Relaxed crystal structures

NaAu (Fd-3m), relaxed in r2SCAN:
{"group": "Fd-3m", "origin": 2, "cell": {"a": 6.807}, "sites": [["Na", "8a", 0.125, 0.125, 0.125], ["Au", "8b", 0.375, 0.375, 0.375]]}

Na5Au12 (I-4m2), relaxed in r2SCAN:
{"group": "I-4m2", "cell": {"a": 5.524, "c": 23.5}, "sites": [["Na", "4e", 0, 0, 0.3341], ["Na", "4f", 0, 0.5, 0.076], ["Na", "2d", 0, 0.5, 0.75], ["Au", "8i", 0.2505, 0, 0.1252], ["Au", "8i", 0.2487, 0, 0.4577], ["Au", "8i", 0.2504, 0, 0.7919]]}

NaAu3 (R-3m), relaxed in r2SCAN:
{"group": "R-3m", "cell": {"a": 5.557, "c": 27.319}, "sites": [["Na", "3a", 0, 0, 0], ["Na", "6c", 0, 0, 0.1435], ["Au", "3b", 0, 0, 0.5], ["Au", "6c", 0, 0, 0.333], ["Au", "18h", 0.5018, 0.4982, 0.0847]]}

Na3Ag2Au7 (R-3m), relaxed in r2SCAN:
{"group": "R-3m", "cell": {"a": 5.549, "c": 27.455}, "sites": [["Na", "3a", 0, 0, 0], ["Na", "6c", 0, 0, 0.1428], ["Au", "3b", 0, 0, 0.5], ["Ag", "6c", 0, 0, 0.3331], ["Au", "18h", 0.5016, 0.4984, 0.0843]]}

Na5Au13 (R3m), relaxed in r2SCAN:
{"group": "R3m", "cell": {"a": 5.552, "c": 41.525}, "sites": [["Na", "3a", 0, 0, 0.0401], ["Na", "3a", 0, 0, 0.9455], ["Na", "3a", 0, 0, 0.1517], ["Na", "3a", 0, 0, 0.851], ["Na", "3a", 0, 0, 0.3913], ["Au", "3a", 0, 0, 0.7241], ["Au", "3a", 0, 0, 0.2777], ["Au", "3a", 0, 0, 0.6106], ["Au", "3a", 0, 0, 0.5013], ["Au", "9b", 0.5, 0.5, 0.0001], ["Au", "9b", 0.5024, 0.4976, 0.1145], ["Au", "9b", 0.4979, 0.5021, 0.8884]]}

NaAu3 (P3m1), relaxed in r2SCAN:
{"group": "P3m1", "cell": {"a": 5.537, "c": 9.371}, "sites": [["Na", "1a", 0, 0, 0.178], ["Na", "1a", 0, 0, 0.7168], ["Na", "1b", "1/3", "2/3", 0.2504], ["Au", "1c", "2/3", "1/3", 0.2494], ["Au", "1b", "1/3", "2/3", 0.7482], ["Au", "1c", "2/3", "1/3", 0.7485], ["Au", "3d", 0.4999, 0.5001, -0.0042], ["Au", "3d", 0.5, 0.5, 0.5009]]}
